Relaxed structures from a DFT study of SiH2Cl2 adsorbed on Si/Ti-terminated C54-TiSi2(131) (axes a < b < c)

They can include metastable forms and reference structures, such as a clean host or a free molecule. Learned potentials proposed many of the starting structures, and made any amorphous part.

A slab (Cl2H2Si49Ti24), relaxed in rev-vdW-DF2 with the first 36 atoms held:
77
Lattice="11.2998 0 0 -0.3276 9.7828 0 0 0 25" pbc="T T F"
Ti 2.534 0.134 6.02
Si -0.004 1.211 6
Si 8.731 2.317 6.04
Ti 6.192 3.394 6.02
Si 3.653 4.472 6
Si 1.088 5.578 6.04
Ti 9.849 6.655 6.02
Si 7.311 7.733 6
Si 4.746 8.839 6.04
Si 6.667 0.95 6.575
Si 4.103 2.057 6.615
Ti 1.564 3.134 6.596
Si 10.325 4.211 6.575
Si 7.76 5.317 6.615
Ti 5.221 6.395 6.596
Si 2.682 7.472 6.575
Si 0.117 8.578 6.615
Ti 8.879 9.656 6.596
Si 4.083 0.167 8.302
Si 1.518 1.274 8.342
Ti 10.279 2.351 8.322
Si 7.74 3.428 8.302
Si 5.175 4.535 8.342
Ti 2.636 5.612 8.322
Si 0.098 6.689 8.302
Si 8.832 7.796 8.342
Ti 6.294 8.873 8.322
Si 8.189 1.013 8.918
Ti 5.651 2.09 8.898
Si 3.112 3.168 8.878
Si 0.547 4.274 8.918
Ti 9.308 5.351 8.898
Si 6.769 6.428 8.878
Si 4.204 7.535 8.918
Ti 1.666 8.612 8.898
Si 10.427 9.69 8.878
Si 0.526 2.393 10.625
Si 4.176 5.645 10.641
Si 7.831 8.915 10.619
Si 5.608 0.247 10.68
Ti 3.049 1.317 10.674
Si 9.258 3.514 10.677
Ti 6.718 4.58 10.653
Si 1.605 6.781 10.703
Ti 10.352 7.861 10.659
Ti 9.73 1.043 11.185
Si 7.232 2.139 11.177
Si 10.873 5.415 11.176
Ti 5.765 7.551 11.164
Si 3.242 8.662 11.191
Si 0.956 0.002 11.263
Si 4.632 3.233 11.251
Ti 2.084 4.3 11.295
Si 8.265 6.522 11.262
Ti 7.138 0.276 12.884
Si 4.681 1.249 12.911
Ti 10.785 3.53 12.883
Si 8.332 4.537 12.882
Si 5.696 5.733 12.938
Si 0.604 7.872 12.917
Si 1.956 2.404 12.969
Ti 3.131 6.798 12.969
Si 9.3 9.009 12.97
Ti 6.209 3.252 13.442
Si 3.762 4.204 13.414
Si 0.919 5.493 13.444
Ti 9.816 6.542 13.441
Si 4.858 8.575 13.445
Si 11.179 1.072 13.493
Si 8.745 2.107 13.521
Si 7.293 7.575 13.464
Ti 2.238 9.733 13.575
H 3.363 5.981 14.598
Si 2.821 7.442 15.372
Cl 2.567 0.017 15.908
H 1.659 6.999 16.204
Cl 4.41 7.423 16.744

A slab (Cl2H2Si49Ti24), relaxed in rev-vdW-DF2 with the first 36 atoms held:
77
Lattice="11.2998 0 0 -0.3276 9.7828 0 0 0 25" pbc="T T F"
Ti 2.534 0.134 6.02
Si -0.004 1.211 6
Si 8.731 2.317 6.04
Ti 6.192 3.394 6.02
Si 3.653 4.472 6
Si 1.088 5.578 6.04
Ti 9.849 6.655 6.02
Si 7.311 7.733 6
Si 4.746 8.839 6.04
Si 6.667 0.95 6.575
Si 4.103 2.057 6.615
Ti 1.564 3.134 6.596
Si 10.325 4.211 6.575
Si 7.76 5.317 6.615
Ti 5.221 6.395 6.596
Si 2.682 7.472 6.575
Si 0.117 8.578 6.615
Ti 8.879 9.656 6.596
Si 4.083 0.167 8.302
Si 1.518 1.274 8.342
Ti 10.279 2.351 8.322
Si 7.74 3.428 8.302
Si 5.175 4.535 8.342
Ti 2.636 5.612 8.322
Si 0.098 6.689 8.302
Si 8.832 7.796 8.342
Ti 6.294 8.873 8.322
Si 8.189 1.013 8.918
Ti 5.651 2.09 8.898
Si 3.112 3.168 8.878
Si 0.547 4.274 8.918
Ti 9.308 5.351 8.898
Si 6.769 6.428 8.878
Si 4.204 7.535 8.918
Ti 1.666 8.612 8.898
Si 10.427 9.69 8.878
Si 0.523 2.406 10.629
Ti 6.725 4.573 10.642
Si 4.177 5.643 10.633
Si 7.832 8.915 10.617
Si 5.596 0.249 10.69
Ti 3.051 1.319 10.683
Si 9.255 3.512 10.675
Si 1.609 6.78 10.686
Ti 10.355 7.856 10.651
Si 0.947 0.014 11.243
Ti 9.729 1.046 11.185
Si 7.228 2.135 11.181
Si 10.862 5.411 11.172
Ti 5.763 7.553 11.181
Si 3.216 8.642 11.19
Si 4.623 3.251 11.266
Ti 2.081 4.314 11.281
Si 8.259 6.528 11.284
Si 0.602 7.877 12.812
Ti 7.132 0.273 12.89
Si 4.653 1.304 12.936
Ti 10.79 3.538 12.889
Si 8.339 4.542 12.882
Si 5.709 5.697 12.896
Si 1.947 2.43 12.971
Ti 3.141 6.818 12.988
Si 9.287 9.002 12.966
Ti 6.22 3.246 13.445
Si 3.735 4.239 13.437
Si 4.802 8.631 13.402
Si 11.179 1.061 13.477
Si 8.746 2.101 13.525
Si 1.012 5.434 13.486
Ti 9.848 6.54 13.459
Si 7.298 7.572 13.483
Ti 2.214 9.768 13.611
H 4.382 7.372 14.364
Si 1.914 7.093 15.19
H 0.494 7.391 15.617
Cl 2.65 0.186 15.87
Cl 2.835 6.529 16.979

A slab (Cl2H2Si49Ti24), relaxed in rev-vdW-DF2 with the first 36 atoms held:
77
Lattice="11.2998 0 0 -0.3276 9.7828 0 0 0 25" pbc="T T F"
Ti 2.534 0.134 6.02
Si -0.004 1.211 6
Si 8.731 2.317 6.04
Ti 6.192 3.394 6.02
Si 3.653 4.472 6
Si 1.088 5.578 6.04
Ti 9.849 6.655 6.02
Si 7.311 7.733 6
Si 4.746 8.839 6.04
Si 6.667 0.95 6.575
Si 4.103 2.057 6.615
Ti 1.564 3.134 6.596
Si 10.325 4.211 6.575
Si 7.76 5.317 6.615
Ti 5.221 6.395 6.596
Si 2.682 7.472 6.575
Si 0.117 8.578 6.615
Ti 8.879 9.656 6.596
Si 4.083 0.167 8.302
Si 1.518 1.274 8.342
Ti 10.279 2.351 8.322
Si 7.74 3.428 8.302
Si 5.175 4.535 8.342
Ti 2.636 5.612 8.322
Si 0.098 6.689 8.302
Si 8.832 7.796 8.342
Ti 6.294 8.873 8.322
Si 8.189 1.013 8.918
Ti 5.651 2.09 8.898
Si 3.112 3.168 8.878
Si 0.547 4.274 8.918
Ti 9.308 5.351 8.898
Si 6.769 6.428 8.878
Si 4.204 7.535 8.918
Ti 1.666 8.612 8.898
Si 10.427 9.69 8.878
Si 0.524 2.405 10.631
Ti 6.723 4.574 10.643
Si 7.827 8.919 10.621
Si 5.599 0.246 10.679
Ti 3.05 1.32 10.687
Si 9.258 3.514 10.674
Si 4.173 5.635 10.654
Si 1.616 6.783 10.704
Ti 10.349 7.865 10.658
Si 0.956 0.009 11.241
Ti 9.731 1.047 11.178
Si 7.237 2.133 11.167
Si 4.652 3.221 11.209
Si 10.868 5.42 11.173
Ti 5.765 7.553 11.17
Si 3.244 8.644 11.222
Ti 2.079 4.307 11.318
Si 8.259 6.527 11.261
Ti 7.12 0.275 12.883
Si 4.681 1.238 12.899
Ti 10.78 3.534 12.887
Si 8.331 4.545 12.872
Si 5.725 5.71 12.908
Si 0.572 7.907 12.864
Si 1.975 2.422 13.008
Ti 3.089 6.766 13.023
Si 9.284 9.027 12.971
Ti 6.219 3.243 13.417
Si 3.78 4.194 13.447
Ti 9.803 6.559 13.442
Si 11.181 1.077 13.482
Si 8.748 2.099 13.515
Si 0.898 5.508 13.458
Si 7.279 7.585 13.473
Si 4.828 8.539 13.5
Ti 2.23 9.742 13.565
H 3.369 5.426 14.408
Si 2.081 7.352 15.312
H 0.648 7.272 15.777
Cl 2.141 9.706 15.921
Cl 3.172 6.714 16.989

A slab (Cl2H2Si49Ti24), relaxed in rev-vdW-DF2 with the first 36 atoms held:
77
Lattice="11.2998 0 0 -0.3276 9.7828 0 0 0 25" pbc="T T F"
Ti 2.534 0.134 6.02
Si -0.004 1.211 6
Si 8.731 2.317 6.04
Ti 6.192 3.394 6.02
Si 3.653 4.472 6
Si 1.088 5.578 6.04
Ti 9.849 6.655 6.02
Si 7.311 7.733 6
Si 4.746 8.839 6.04
Si 6.667 0.95 6.575
Si 4.103 2.057 6.615
Ti 1.564 3.134 6.596
Si 10.325 4.211 6.575
Si 7.76 5.317 6.615
Ti 5.221 6.395 6.596
Si 2.682 7.472 6.575
Si 0.117 8.578 6.615
Ti 8.879 9.656 6.596
Si 4.083 0.167 8.302
Si 1.518 1.274 8.342
Ti 10.279 2.351 8.322
Si 7.74 3.428 8.302
Si 5.175 4.535 8.342
Ti 2.636 5.612 8.322
Si 0.098 6.689 8.302
Si 8.832 7.796 8.342
Ti 6.294 8.873 8.322
Si 8.189 1.013 8.918
Ti 5.651 2.09 8.898
Si 3.112 3.168 8.878
Si 0.547 4.274 8.918
Ti 9.308 5.351 8.898
Si 6.769 6.428 8.878
Si 4.204 7.535 8.918
Ti 1.666 8.612 8.898
Si 10.427 9.69 8.878
Si 0.511 2.391 10.607
Ti 10.353 7.855 10.636
Si 7.833 8.913 10.621
Si 5.604 0.247 10.676
Ti 3.046 1.32 10.68
Si 9.233 3.516 10.688
Ti 6.711 4.599 10.691
Si 4.186 5.653 10.656
Si 1.627 6.764 10.673
Si 0.939 0.017 11.234
Ti 9.726 1.046 11.191
Si 7.222 2.143 11.185
Ti 2.099 4.276 11.226
Si 10.845 5.403 11.162
Ti 5.76 7.565 11.207
Si 3.24 8.65 11.195
Si 4.622 3.248 11.274
Si 8.277 6.532 11.309
Si 0.629 7.851 12.753
Ti 7.129 0.268 12.89
Si 4.682 1.264 12.911
Ti 10.766 3.495 12.862
Si 8.344 4.577 12.939
Si 1.946 2.444 12.989
Si 5.652 5.768 13.026
Ti 3.073 6.818 13.021
Si 9.292 9.006 12.968
Si 0.967 5.376 13.308
Si 3.725 4.224 13.417
Ti 2.21 9.755 13.445
Si 11.234 1.035 13.498
Si 8.747 2.087 13.528
Ti 6.21 3.263 13.45
Si 7.3 7.57 13.519
Si 4.796 8.604 13.528
Ti 9.92 6.565 13.578
H 2.508 6.31 14.747
Si 2.029 7.85 15.191
H 1.684 9.435 15.252
Cl -0.071 7.232 15.794
Cl 2.928 7.783 17.064
